Relaxed point defects in PrGaO3 (Pnma)

Each is one defect in a periodic cell, named by the atoms that it adds and removes. Nearby atoms may have rearranged, and its site needn't be the most stable one. Unless it was free, the lattice is the bulk crystal's, which may come from another functional.

O in place of one Ga atom (Ga15O49Pr16, charge -1), loosely relaxed in r2SCAN:
80
Lattice="0 0 10.9549 -5.5052 -7.7566 5.4774 5.5052 -7.7566 5.4774" pbc="T T T"
Ga 2.728 -3.86 2.737
Pr -0.258 -1.871 2.732
O 1.147 -3.522 3.884
O -1.569 -3.538 4.288
O -0.184 -5.802 5.066
Pr 3.184 -5.997 5.523
Pr -2.588 -5.739 5.491
Ga 0.007 -3.863 5.477
Ga 0.013 -0.029 5.504
O 0.095 -1.949 5.97
O 1.526 -7.458 6.649
O 1.59 -4.258 6.601
O -4.035 -7.31 6.755
O -1.236 -7.429 7.027
O -1.219 -4.186 7.023
O 4.249 -7.433 7.213
O -2.727 -9.667 7.709
O 2.813 -9.695 7.799
Pr 0.22 -5.799 8.086
Ga 2.748 -11.613 8.209
Pr -0.201 -9.704 8.227
Ga 2.73 -3.903 8.163
Ga -2.706 -7.79 8.288
Ga 2.721 -7.744 8.258
Pr -0.308 -1.859 8.38
O -2.898 -5.858 8.605
O 2.615 -5.802 8.679
O 1.221 -11.242 9.411
O -4.324 -8.114 9.397
O 1.164 -8.088 9.398
O 1.174 -3.546 9.364
O -1.568 -11.227 9.703
O -1.573 -8.125 9.791
O -1.584 -3.572 9.758
O 3.909 -8.073 9.859
O -0.021 -13.406 10.517
O -0.139 -5.838 10.467
Ga -0.01 -11.584 10.932
Pr -2.984 -9.744 10.937
Pr 2.54 -9.698 10.925
Ga -0.008 -7.747 10.95
Ga 0.004 -3.973 10.921
Pr -2.598 -5.805 10.984
Pr 3.021 -5.839 11.026
O 0.076 -9.678 11.391
O -0.021 -2.072 11.361
O -3.895 -7.456 12.118
O 1.564 -7.413 12.12
O 1.568 -4.242 12.1
O 1.546 -11.918 12.176
O -1.213 -11.947 12.481
O -1.163 -7.399 12.505
O 4.333 -7.444 12.531
O -1.198 -4.209 12.482
O -2.607 -9.717 13.283
O 2.746 -9.702 13.273
Pr 0.109 -13.546 13.667
Ga 2.731 -11.647 13.694
Pr -0.168 -9.728 13.749
Ga -2.681 -7.75 13.657
Ga 2.692 -7.744 13.683
Pr 0.212 -5.786 13.688
O -2.802 -5.789 14.103
O 2.663 -5.783 14.102
O -4.279 -8.004 14.699
O 1.085 -8.024 14.837
O 1.213 -11.327 14.925
O -1.516 -11.402 15.19
O 3.793 -8.067 15.173
O -1.611 -8.093 15.267
O -0.035 -13.598 16.04
Pr -2.914 -9.841 16.307
Pr 2.579 -9.641 16.392
Ga -0.042 -7.745 16.415
Ga 0.028 -11.649 16.454
O -4.59 -8.099 16.655
O 0.052 -9.7 16.818
O 1.552 -11.958 17.65
O -1.204 -11.936 17.961
Pr 0.209 -13.602 19.2

O in place of one Ga atom (Ga15O49Pr16, charge -3), loosely relaxed in r2SCAN:
80
Lattice="0 0 10.9549 -5.5052 -7.7566 5.4774 5.5052 -7.7566 5.4774" pbc="T T T"
Pr -0.283 -1.837 2.935
O 1.164 -3.523 3.909
O -1.545 -3.516 4.267
O -0.157 -5.793 5.098
Pr 3.167 -5.933 5.534
Pr -2.608 -5.835 5.516
Ga 0.008 -3.856 5.493
O 0.09 -1.906 5.877
O 1.591 -7.414 6.629
O 1.605 -4.21 6.627
O -3.751 -7.439 6.745
O -1.193 -4.14 7.002
O -1.079 -7.495 7.072
O 4.234 -7.476 7.202
O -2.644 -9.722 7.779
O 2.768 -9.71 7.842
Pr 0.203 -5.764 8.074
Pr -0.184 -9.742 8.208
Ga -2.669 -7.764 8.237
Ga 2.71 -7.715 8.274
Pr -0.257 -1.776 8.353
O -2.728 -5.789 8.621
O 2.568 -5.781 8.703
O 1.211 -11.292 9.439
O 1.157 -8.116 9.393
O -4.314 -8.042 9.388
O 1.15 -3.514 9.39
O -1.558 -3.507 9.726
O -1.558 -11.3 9.77
O -1.567 -8.138 9.781
O 3.884 -8.048 9.873
O -0.143 -5.856 10.43
O 0.014 -13.433 10.671
O 0.175 -1.318 10.7
Pr -2.989 -9.721 10.905
Pr 2.535 -9.708 10.912
Ga -0.009 -7.75 10.938
Ga -0.005 -4.023 10.915
Ga -0.007 -11.575 10.99
Pr -2.609 -5.78 10.96
Pr 3.042 -5.753 11.02
O 0.092 -9.678 11.426
O -0.368 -2.284 11.64
O -3.862 -7.439 12.011
O 1.575 -7.372 12.08
O 1.538 -4.222 12.114
O 1.601 -11.907 12.173
O -1.153 -7.404 12.497
O 4.365 -7.366 12.514
O -1.256 -4.359 12.47
O -1.167 -11.958 12.58
O -2.608 -9.705 13.233
O 2.78 -9.652 13.242
Pr 0.288 -13.698 13.464
Ga -2.697 -7.734 13.605
Ga 2.669 -7.704 13.638
Ga -2.759 -11.622 13.717
Ga 2.768 -11.595 13.7
Pr 0.184 -5.785 13.71
Ga -2.752 -3.883 13.676
Pr -0.215 -9.738 13.809
O -2.798 -5.778 14.126
O 2.626 -5.747 14.101
O -4.222 -7.929 14.622
O 1.065 -7.997 14.798
O 1.242 -11.291 14.922
O 3.735 -7.934 15.13
O -1.596 -11.255 15.3
O -1.574 -8.062 15.262
O -0.057 -13.548 15.907
Ga 0.018 -15.453 16.442
Ga 0.021 -11.632 16.432
Pr 2.658 -9.59 16.412
Pr -3.105 -9.507 16.356
Ga 0.011 -7.748 16.424
O 0.181 -9.686 16.828
O 1.527 -11.984 17.662
O -1.157 -11.976 18.001
Ga -2.762 -11.616 19.152
Pr 0.233 -13.624 19.315

O in place of one Ga atom (Ga15O49Pr16, charge -5), loosely relaxed in r2SCAN:
80
Lattice="0 0 10.9549 -5.5052 -7.7566 5.4774 5.5052 -7.7566 5.4774" pbc="T T T"
Pr -0.223 -1.87 2.734
O 1.227 -3.49 3.884
O -1.481 -3.551 4.241
O -0.053 -5.8 5.038
Pr -2.509 -5.901 5.541
Ga 0.079 -3.874 5.456
Pr 3.09 -6.013 5.606
O 0.146 -1.946 5.874
O 1.647 -4.217 6.639
O -3.8 -7.5 6.724
O -1.184 -4.151 6.943
O -1.111 -7.428 6.999
O 1.397 -7.249 7.079
O 4.205 -7.514 7.155
O -2.539 -9.732 7.749
O 2.807 -9.709 7.906
Ga -2.667 -11.622 8.232
Pr -0.074 -9.674 8.189
Ga -2.626 -7.792 8.194
Pr 0.152 -5.72 8.203
Ga -2.724 -3.872 8.208
Ga 2.724 -11.661 8.272
Pr -0.211 -1.816 8.254
Ga 2.724 -7.688 8.353
O -2.692 -5.827 8.594
O 2.639 -5.751 8.822
O -4.257 -8.098 9.356
O 1.21 -3.472 9.361
O 1.237 -11.249 9.486
O 1.226 -8.194 9.531
O -1.451 -3.602 9.647
O -1.482 -8.11 9.736
O -1.523 -11.259 9.793
O 3.994 -8.1 9.795
O -0.072 -5.8 10.551
O -0.034 -13.455 10.748
Pr -2.914 -9.684 10.901
Ga -5.415 -7.719 10.91
Ga 0.07 -3.911 10.931
Ga 0.004 -11.588 10.995
Pr 2.595 -9.671 10.959
Ga 0.061 -7.748 11.029
Pr -2.593 -5.776 10.962
Pr 3.135 -5.789 11.101
O -0.028 -2.063 11.362
O 0.095 -9.692 11.496
O -3.838 -7.477 12.041
O 1.755 -7.42 11.974
O 1.623 -4.189 12.137
O 1.615 -11.95 12.178
O 4.443 -7.42 12.37
O -1.275 -7.254 12.363
O -1.262 -4.17 12.437
O -1.139 -11.986 12.644
O -2.534 -9.723 13.227
O 2.774 -9.686 13.323
Pr 0.306 -13.743 13.432
Pr 0.201 -5.688 13.618
Ga -2.722 -11.649 13.748
Ga -2.632 -7.764 13.654
Pr -0.176 -9.875 13.864
Ga 2.534 -7.776 13.864
O 0.603 -7.836 14.089
O 2.683 -5.767 14.119
O -2.836 -5.807 14.152
O -4.173 -8.089 14.696
O 4.18 -7.916 14.871
O 1.321 -11.375 14.961
O -1.582 -11.263 15.4
O -1.596 -8.05 15.351
O 2.018 -7.888 15.844
O 0.053 -13.552 15.873
Pr -3.164 -9.534 16.369
Ga 0.176 -7.752 16.372
Ga 0.08 -11.645 16.48
Pr 2.93 -9.778 16.524
O 0.25 -9.688 16.805
O 1.618 -11.918 17.643
O -1.045 -12.024 18.075
Pr 0.123 -13.859 19.44

O in place of one Ga atom (Ga15O49Pr16, charge +2, atomic moments summing to 0.9 μB), loosely relaxed in r2SCAN:
80
Lattice="0 0 10.9549 -5.5052 -7.7566 5.4774 5.5052 -7.7566 5.4774" pbc="T T T"
Pr -0.206 -1.895 2.756
O 1.193 -3.555 3.936
O -1.57 -3.576 4.277
O -0.035 -5.813 5.094
Ga 0.024 -7.765 5.489
Pr -2.519 -5.839 5.529
Ga -0.017 -3.858 5.458
Pr 2.831 -5.778 5.575
O 0.04 -1.923 5.876
O -3.87 -7.465 6.729
O 1.531 -7.449 6.707
O 1.529 -4.133 6.699
O -1.181 -7.46 7.023
O -1.223 -4.169 6.997
O 4.237 -7.373 7.131
O -2.652 -9.72 7.827
O 2.793 -9.71 7.844
Ga -2.738 -11.642 8.221
Ga 2.743 -11.643 8.239
Pr -0.202 -9.729 8.219
Pr 0.157 -5.792 8.158
Pr -0.184 -1.989 8.237
Ga -2.72 -7.788 8.251
Ga 2.663 -7.786 8.269
O -2.797 -5.817 8.59
O 2.667 -5.818 8.59
O 1.135 -11.394 9.445
O -4.318 -8.059 9.413
O 1.168 -8.113 9.429
O 1.207 -3.583 9.411
O -1.556 -3.58 9.739
O -1.549 -11.359 9.812
O -1.56 -8.088 9.781
O 3.915 -8.051 9.773
O -0.235 -13.85 10.421
O -0.09 -5.818 10.512
Pr -3.001 -9.689 10.885
Pr 2.596 -9.699 10.927
Ga 5.493 -7.751 10.939
Ga 0.018 -3.93 10.946
Ga -0.024 -11.456 11.017
Ga -0.003 -7.741 10.956
Pr -2.545 -5.796 10.959
Pr 2.961 -5.764 10.962
O 0.009 -2.042 11.395
O 0.132 -9.633 11.463
O 1.527 -11.997 12.115
O -3.924 -7.424 12.107
O 1.55 -7.37 12.109
O 1.568 -4.21 12.157
O -1.187 -11.988 12.47
O -1.17 -7.39 12.499
O 4.307 -7.433 12.509
O -1.211 -4.19 12.488
O -2.651 -9.676 13.265
O 2.873 -9.645 13.327
Pr 0.239 -13.601 13.633
Ga -2.685 -7.721 13.634
Ga 2.693 -7.694 13.581
Ga -2.738 -11.613 13.7
Ga 2.739 -11.624 13.673
Pr 0.208 -5.76 13.659
Pr -0.187 -9.671 13.834
O -2.832 -5.817 14.11
O 2.677 -5.816 14.134
O -4.25 -8.16 14.75
O 1.21 -11.338 14.873
O 1.309 -8.067 14.927
O -1.57 -11.284 15.243
O -1.532 -8.05 15.235
O 4.036 -7.995 15.323
O -0.074 -13.562 16.03
O 5.183 -7.49 16.059
Ga -0.01 -11.622 16.412
Pr 2.587 -9.753 16.436
Pr -3.068 -9.625 16.4
O 0.129 -9.699 16.811
O 1.574 -11.932 17.617
O -1.178 -11.946 17.979
Pr 0.244 -13.569 18.995

O in place of one Ga atom (Ga15O49Pr16, charge -2, atomic moments summing to 0.9 μB), loosely relaxed in r2SCAN:
80
Lattice="0 0 10.9549 -5.5052 -7.7566 5.4774 5.5052 -7.7566 5.4774" pbc="T T T"
Pr -0.294 -1.834 2.983
O 1.165 -3.537 3.908
O -1.557 -3.531 4.279
O -0.164 -5.797 5.101
Ga 0.002 -7.742 5.469
Pr -2.619 -5.836 5.511
Ga 0.012 -3.872 5.49
Pr 3.166 -5.922 5.561
O 0.089 -1.905 5.839
O 1.585 -7.426 6.632
O 1.595 -4.202 6.64
O -3.76 -7.468 6.72
O -1.172 -4.108 7.027
O -1.09 -7.504 7.062
O 4.238 -7.457 7.228
O -2.643 -9.738 7.762
O 2.802 -9.709 7.816
Pr 0.185 -5.785 8.064
Pr -0.193 -9.747 8.218
Ga -2.679 -7.776 8.222
Ga 2.743 -3.863 8.241
Ga 2.708 -7.715 8.276
Pr -0.252 -1.819 8.272
O -2.713 -5.786 8.615
O 2.542 -5.767 8.71
O 1.215 -11.296 9.429
O 1.16 -8.124 9.392
O -4.305 -8.034 9.392
O 1.16 -3.435 9.425
O -1.561 -11.308 9.767
O -1.567 -8.139 9.767
O -1.546 -3.471 9.768
O 3.877 -8.049 9.884
O -0.138 -5.853 10.423
O 0.022 -13.438 10.669
O -0.071 -1.173 10.689
Pr -2.971 -9.725 10.901
Pr 2.517 -9.71 10.92
Ga -0.012 -7.753 10.931
Ga 0.002 -4.026 10.906
Ga -0.006 -11.581 10.984
Pr -2.603 -5.778 10.961
Pr 3.031 -5.781 11.021
O 0.079 -9.684 11.415
O -0.061 -2.189 11.634
O -3.879 -7.431 12.032
O 1.565 -7.384 12.092
O 1.539 -4.253 12.123
O 1.612 -11.9 12.171
O -1.162 -7.393 12.484
O 4.362 -7.389 12.529
O -1.219 -4.289 12.462
O -1.166 -11.962 12.586
O -2.606 -9.704 13.226
O 2.79 -9.652 13.256
Pr 0.305 -13.696 13.464
Ga -2.699 -7.741 13.603
Ga 2.677 -7.712 13.64
Ga 2.774 -11.597 13.712
Pr 0.185 -5.787 13.702
Ga -2.748 -3.876 13.669
Ga 2.743 -3.878 13.675
Pr -0.212 -9.742 13.79
O -2.796 -5.784 14.107
O 2.634 -5.779 14.125
O -4.226 -7.972 14.638
O 1.093 -8.025 14.823
O 1.237 -11.296 14.919
O 3.753 -7.95 15.166
O -1.604 -11.248 15.307
O -1.57 -8.068 15.25
O -0.068 -13.551 15.906
Pr -3.085 -9.519 16.343
Ga 0.019 -15.44 16.443
Ga 0.009 -11.65 16.433
Pr 2.571 -9.612 16.399
O 0.146 -9.693 16.822
O 1.539 -11.967 17.646
O -1.158 -11.995 18.004
Pr 0.226 -13.627 19.31

O in place of one Ga atom (Ga15O49Pr16, charge -4, atomic moments summing to 0.9 μB), loosely relaxed in r2SCAN:
80
Lattice="0 0 10.9549 -5.5052 -7.7566 5.4774 5.5052 -7.7566 5.4774" pbc="T T T"
Pr -0.208 -1.893 2.713
Ga -2.753 -3.904 2.767
O 1.21 -3.528 3.912
O -1.483 -3.556 4.248
O -0.11 -5.804 5.087
Pr 3.061 -6.007 5.537
Ga 0.044 -3.871 5.494
Ga 0.039 -7.769 5.611
Pr -2.549 -5.866 5.565
O 0.127 -1.936 5.916
O 1.642 -4.216 6.645
O -3.801 -7.496 6.745
O 1.464 -7.254 6.989
O -1.179 -4.203 6.983
O 4.174 -7.538 7.096
O -1.14 -7.424 7.083
O -2.594 -9.728 7.791
O 2.829 -9.725 7.891
Ga -2.69 -11.631 8.229
Pr 0.201 -5.73 8.204
Ga -2.724 -3.852 8.221
Pr -0.145 -9.742 8.262
Ga -2.67 -7.774 8.251
Ga 2.734 -7.703 8.337
Pr -0.167 -1.832 8.31
O -2.758 -5.808 8.638
O 2.668 -5.758 8.782
O 1.177 -8.178 9.431
O -4.284 -8.112 9.381
O 1.219 -3.506 9.382
O 1.229 -11.322 9.472
O -1.477 -3.565 9.688
O -1.545 -11.294 9.808
O -1.528 -8.104 9.792
O 4.008 -8.088 9.786
O -0.088 -5.803 10.538
O -0.049 -13.465 10.734
Pr -2.948 -9.709 10.913
Pr 2.583 -9.699 10.885
Ga -5.429 -7.714 10.928
Ga -0.003 -11.598 11.02
Ga 0.071 -7.746 10.991
Pr -2.562 -5.792 10.99
Ga 0.053 -3.913 10.953
Pr 3.145 -5.708 11.053
O -0.01 -2.055 11.347
O 0.109 -9.694 11.462
O 1.828 -7.439 11.788
O -3.844 -7.473 12.064
O 1.603 -11.957 12.193
O 1.607 -4.187 12.153
O 4.445 -7.364 12.437
O -1.187 -7.314 12.445
O -1.228 -4.197 12.463
O -1.134 -11.953 12.645
O -2.575 -9.715 13.245
O 2.911 -9.703 13.199
Pr 0.253 -13.757 13.426
Ga 2.789 -7.741 13.554
Ga -2.72 -11.642 13.738
Ga -2.643 -7.759 13.659
Pr 0.197 -5.697 13.706
Pr -0.202 -9.827 13.848
O 0.931 -7.873 13.905
O 2.702 -5.78 14.076
O -2.782 -5.816 14.162
O -4.157 -8.046 14.754
O 1.325 -11.25 14.975
O 4.055 -7.988 14.967
O -1.478 -8.095 15.302
O -1.571 -11.245 15.391
O 1.696 -7.857 15.728
O 0.047 -13.538 15.883
Pr -3.152 -9.536 16.394
Ga 0.106 -11.622 16.49
Pr 2.916 -9.661 16.485
O 0.218 -9.707 16.924
O 1.603 -11.996 17.677
O -1.052 -12.001 18.081
Pr 0.208 -13.756 19.426

Pr in place of one O atom (Ga16O47Pr17, charge +1), loosely relaxed in r2SCAN:
80
Lattice="0 0 10.9549 -5.5052 -7.7566 5.4774 5.5052 -7.7566 5.4774" pbc="T T T"
Pr -0.234 -1.991 2.778
O 1.225 -3.563 3.903
O -1.551 -3.591 4.28
O 0.019 -5.817 5.037
Pr 2.913 -5.818 5.45
Ga -5.486 -7.78 5.509
Pr -2.545 -5.817 5.466
Ga -0.007 -3.884 5.471
O 0.042 -1.964 5.889
O 1.601 -7.476 6.632
O 1.599 -4.158 6.635
O -3.995 -7.372 6.794
O 4.23 -7.605 6.953
O -1.172 -7.386 7.007
O -1.175 -4.247 7.006
O -2.574 -9.906 7.605
O 2.769 -9.699 7.92
Pr 0.378 -5.818 8.042
Ga -2.827 -8.247 8.203
Ga 2.748 -7.766 8.21
Pr -0.119 -1.875 8.25
Ga 2.741 -11.623 8.267
Pr -0.119 -9.759 8.25
Pr -2.62 -5.819 8.44
O 2.812 -5.818 8.598
O 1.195 -8.019 9.38
O 1.199 -3.615 9.383
O 1.232 -11.375 9.492
O -4.275 -8.23 9.462
O -1.513 -11.349 9.696
O 3.99 -8.02 9.723
O -1.535 -8.286 9.758
O -1.531 -3.341 9.755
O -0.371 -5.816 10.424
O -0.146 -13.574 10.64
Pr 2.563 -9.629 10.789
Ga -5.471 -7.762 10.939
Ga -0.047 -7.726 10.905
Ga -0.046 -3.907 10.905
Ga 0.019 -11.612 10.987
Pr -2.936 -9.79 10.987
Pr 3.024 -5.818 10.99
O 0.174 -9.686 11.39
Pr -2.654 -5.818 11.415
O 0.176 -1.949 11.391
O 1.521 -7.338 12.09
O 1.52 -4.297 12.093
O 1.509 -12.02 12.277
O -4.012 -7.562 12.252
O -1.278 -11.79 12.427
O 4.324 -7.34 12.439
O -1.198 -7.499 12.534
O -1.2 -4.134 12.531
O 2.928 -9.486 13.082
O -2.732 -9.693 13.397
Pr -0.14 -13.575 13.518
Ga 2.757 -7.688 13.648
Pr 0.226 -5.818 13.633
Ga 2.757 -3.947 13.648
Ga -2.757 -11.626 13.687
Ga 2.683 -11.146 13.683
Pr -0.231 -9.644 13.734
Ga -2.763 -7.77 13.744
O -2.839 -5.818 13.997
O 2.695 -5.818 14.089
O 1.236 -11.164 14.944
O 1.224 -8.072 14.856
O -4.274 -8.018 14.965
O -1.512 -11.372 15.196
O -1.552 -8.044 15.238
O 3.991 -8.042 15.176
O 0.136 -13.575 15.957
Pr -2.941 -9.762 16.266
Ga 0.035 -11.63 16.417
Ga -0.007 -7.751 16.426
Pr 2.569 -9.599 16.465
O 0.043 -9.671 16.844
O 1.489 -11.832 17.735
O -1.184 -12.052 17.913
Pr 0.122 -13.574 19.221

Pr in place of one O atom (Ga16O47Pr17, charge +3, atomic moments summing to 1.6 μB), loosely relaxed in r2SCAN:
80
Lattice="0 0 10.9549 -5.5052 -7.7566 5.4774 5.5052 -7.7566 5.4774" pbc="T T T"
Ga 2.684 -3.895 2.793
Pr -0.197 -1.968 2.835
O 1.179 -3.574 3.912
O -1.55 -3.692 4.284
O 0.06 -5.922 5
Pr -2.473 -5.897 5.445
Ga 0.075 -3.931 5.414
Pr 2.905 -5.785 5.478
O 0.051 -1.955 5.8
O -3.923 -7.493 6.649
O 1.644 -4.163 6.649
O 1.592 -7.463 6.697
O 4.227 -7.628 6.933
O -0.973 -4.391 6.899
O -1.183 -7.403 7.042
O -2.635 -9.713 7.843
Ga -2.37 -3.936 7.867
O 2.809 -9.701 8.058
Ga -2.741 -7.721 8.211
Pr 0.335 -5.861 8.18
Pr -0.077 -1.88 8.174
Ga 2.758 -7.729 8.264
Pr -0.221 -9.645 8.435
O 2.797 -5.785 8.604
O -2.956 -5.713 8.647
O 1.144 -11.413 9.394
O -4.312 -8.046 9.387
O 1.224 -7.95 9.442
O 1.205 -3.563 9.398
O 3.989 -7.997 9.734
O -1.645 -3.54 9.711
O -1.613 -11.382 9.831
O -1.585 -7.993 9.776
O -0.06 -5.792 10.566
O -0.11 -13.591 10.686
Pr 2.577 -9.707 10.805
Pr -3.01 -9.689 10.865
Ga -0.001 -7.706 10.931
Ga -0.015 -3.868 10.921
Ga 0.012 -11.648 10.985
Pr -2.544 -5.876 11.043
Pr 2.864 -5.903 11.033
O 0.074 -9.671 11.179
O 0.028 -1.942 11.351
O 1.534 -4.175 12.149
O 1.62 -11.932 12.156
O -4.013 -7.461 12.166
O 1.47 -7.517 12.222
O 4.267 -7.403 12.44
O -1.234 -7.445 12.48
O -1.256 -4.123 12.457
O -1.076 -11.817 12.61
O 2.97 -9.764 13.15
O -2.785 -9.656 13.266
Pr 0.071 -13.8 13.51
Pr -0.393 -9.459 13.483
Pr 0.15 -5.755 13.613
Ga -2.697 -11.606 13.714
Ga 2.722 -7.845 13.709
Ga -2.801 -7.734 13.692
O -2.847 -5.833 14.039
O 2.518 -5.912 14.145
O -4.286 -8.038 14.909
Pr 1.302 -11.427 15.021
O 1.285 -8.477 14.971
O 4.05 -8.02 15.134
O -1.555 -8.045 15.232
O -1.449 -11.17 15.262
O -0.046 -13.439 15.939
Ga -0.006 -15.442 16.409
Pr -2.984 -9.662 16.427
Ga 0.046 -7.851 16.439
Ga -5.472 -7.768 16.407
Pr 2.907 -9.47 16.68
Ga -0.351 -11.576 16.869
O 0.069 -9.727 17.028
O 1.508 -11.923 17.569
O -1.358 -12.192 18.173
Ga 2.697 -11.664 19.164
Pr 0.159 -13.672 19.253

Pr in place of one O atom (Ga16O47Pr17, charge +5), loosely relaxed in r2SCAN:
80
Lattice="0 0 10.9549 -5.5052 -7.7566 5.4774 5.5052 -7.7566 5.4774" pbc="T T T"
Pr -0.237 -2.028 2.762
O 1.224 -3.622 3.885
O -1.575 -3.585 4.363
O -0.113 -5.818 5.164
Pr -2.651 -5.817 5.448
Pr 2.976 -5.817 5.413
Ga -0.008 -3.878 5.446
O 0.056 -1.987 5.875
O 1.566 -7.472 6.613
O 1.563 -4.163 6.616
O 4.225 -7.565 6.887
O -4 -7.309 6.905
O -1.373 -7.258 7.215
O -1.376 -4.38 7.21
O -2.506 -9.928 7.558
O 2.78 -9.677 7.934
Pr 0.521 -5.818 7.987
Ga -2.882 -8.284 8.084
Pr -0.07 -9.773 8.225
Ga 2.784 -7.774 8.165
Pr -0.068 -1.864 8.226
Ga 2.732 -11.575 8.34
O 2.86 -5.818 8.468
Pr -2.328 -5.816 8.861
O -4.229 -8.295 9.416
O 1.181 -7.924 9.357
O 1.187 -3.713 9.361
O -1.476 -11.357 9.628
O 1.274 -11.313 9.573
O -1.687 -8.052 9.723
O 4.067 -7.919 9.655
O -1.679 -3.578 9.715
O -0.481 -5.817 10.364
O -0.044 -13.574 10.659
Pr 2.58 -9.499 10.746
Ga -5.414 -7.761 10.914
Ga -0.079 -7.712 10.915
Ga -0.078 -3.922 10.915
Ga 0.01 -11.588 10.969
Pr -2.906 -9.792 10.958
Pr 2.954 -5.816 10.966
Ga 0.01 -0.046 10.969
O 0.093 -9.642 11.337
O 0.095 -1.992 11.337
Pr -2.719 -5.819 11.702
O 1.488 -7.336 12.074
O 1.486 -4.297 12.079
O -4.063 -7.623 12.348
O 4.304 -7.296 12.314
O 1.502 -12.077 12.381
O -1.282 -11.829 12.363
O -1.211 -7.483 12.584
O -1.213 -4.152 12.58
O 3 -9.461 13.032
O -2.723 -9.715 13.413
Pr -0.157 -13.574 13.558
Ga -2.721 -11.619 13.643
Ga 2.624 -11.105 13.558
Ga 2.766 -7.682 13.611
Ga 2.764 -3.952 13.613
Pr -0.236 -9.609 13.718
Pr 0.25 -5.817 13.689
Ga -2.772 -7.818 13.819
O -2.914 -5.818 14.04
O 2.751 -5.817 14.047
O 1.224 -8.014 14.837
O 1.282 -11.099 14.895
O -1.433 -11.474 15.128
O -4.23 -8.08 15.05
O 4.029 -8.034 15.106
O -1.575 -8.049 15.321
O 0.583 -13.575 15.859
Pr -2.922 -9.893 16.225
Ga 0.092 -11.632 16.391
Pr 2.602 -9.599 16.433
Ga -0.006 -7.757 16.4
O 0.058 -9.648 16.828
O -1.203 -12.092 17.789
O 1.439 -11.772 17.828
Pr 0.009 -13.572 19.224

Pr in place of one O atom (Ga16O47Pr17, charge -1), loosely relaxed in r2SCAN:
80
Lattice="0 0 10.9549 -5.5052 -7.7566 5.4774 5.5052 -7.7566 5.4774" pbc="T T T"
Pr -0.189 -1.987 2.81
O 1.184 -3.633 3.961
O -1.569 -3.591 4.234
O -0.124 -5.844 5.086
Ga -0.004 -7.741 5.529
Pr 2.933 -5.73 5.505
Ga -0.08 -3.894 5.479
Pr -2.559 -5.941 5.649
O -0.009 -1.94 5.771
O -4.054 -7.629 6.656
O 1.531 -7.298 6.671
O 1.525 -4.143 6.668
O 4.139 -7.472 6.824
O -1.207 -4.162 7.025
O -1.179 -7.457 7.138
O -2.712 -9.685 7.927
O 2.825 -9.674 7.856
O -3.003 -5.903 8.118
Ga -2.739 -11.627 8.223
Ga 2.737 -11.645 8.239
Ga 2.698 -7.709 8.16
Pr 0.148 -5.751 8.216
Ga 2.714 -3.865 8.217
Pr -0.19 -1.966 8.185
Ga -2.79 -7.752 8.287
Pr -0.28 -9.63 8.355
O 2.71 -5.782 8.578
O 1.081 -11.313 9.233
O -4.31 -8.125 9.437
O 1.172 -7.996 9.373
O 1.149 -3.608 9.405
O 4.002 -7.997 9.589
O -1.599 -11.324 9.801
O -1.458 -3.343 9.76
O -1.598 -8.021 9.935
O -0.083 -13.588 10.534
Pr 2.575 -9.64 10.646
O -0.081 -5.822 10.6
Ga 0.013 -11.62 10.88
Pr -3.061 -9.727 10.904
Ga 0.105 -7.785 11.003
Pr 3.004 -5.721 10.955
Ga -0.085 -3.874 10.967
O 0.16 -9.687 11.336
O -0.019 -1.95 11.429
O 1.742 -11.81 11.595
Pr -2.244 -6.212 11.717
O 1.608 -7.305 12.101
O 1.571 -4.133 12.16
O -4.041 -7.655 12.297
O 4.299 -7.259 12.409
O -1.146 -11.942 12.49
O -1.109 -4.171 12.628
O -0.931 -7.702 12.812
O 3.025 -9.471 12.914
Ga 2.458 -11.239 13.215
O -2.681 -9.741 13.251
Pr 0.019 -13.764 13.571
Ga 2.791 -7.706 13.595
Pr 0.317 -5.799 13.72
Pr -0.223 -9.783 13.777
Ga -2.767 -7.935 13.91
O -2.771 -5.97 14.139
O 2.728 -5.785 14.1
O 1.245 -8.087 14.889
O -4.32 -8.197 14.955
O 3.994 -8.052 15.098
O -1.729 -11.251 15.276
O -1.589 -8.207 15.412
Pr 2.094 -12.46 15.46
O -0.125 -13.623 15.925
Ga -0.006 -15.476 16.418
Ga -0.11 -11.301 16.391
Pr 2.651 -9.484 16.435
Ga 5.466 -7.782 16.375
Pr -3.107 -9.738 16.516
O 0.155 -9.526 17.086
O 1.602 -12.135 17.775
O -1.193 -11.845 17.952
Pr 0.192 -13.54 19.091
